Relaxed crystal structures

Fe2TiSb (Fm-3m), relaxed in PBE:
{"group": "Fm-3m", "cell": {"a": 6.06}, "sites": [["Fe", "8c", 0.25, 0.25, 0.25], ["Ti", "4a", 0, 0, 0], ["Sb", "4b", 0.5, 0.5, 0.5]]}

Li2VSb (I4/mmm), relaxed in PBE:
{"group": "I4/mmm", "cell": {"a": 4.755, "c": 6.05}, "sites": [["Li", "4d", 0, 0.5, 0.25], ["V", "2a", 0, 0, 0], ["Sb", "2b", 0, 0, 0.5]]}

Li2CrSb (I4/mmm), relaxed in PBE:
{"group": "I4/mmm", "cell": {"a": 4.263, "c": 7.846}, "sites": [["Li", "4d", 0, 0.5, 0.25], ["Cr", "2a", 0, 0, 0], ["Sb", "2b", 0, 0, 0.5]]}

Mn2TiSi (Fm-3m), relaxed in PBE:
{"group": "Fm-3m", "cell": {"a": 5.779}, "sites": [["Mn", "8c", 0.25, 0.25, 0.25], ["Ti", "4a", 0, 0, 0], ["Si", "4b", 0.5, 0.5, 0.5]]}
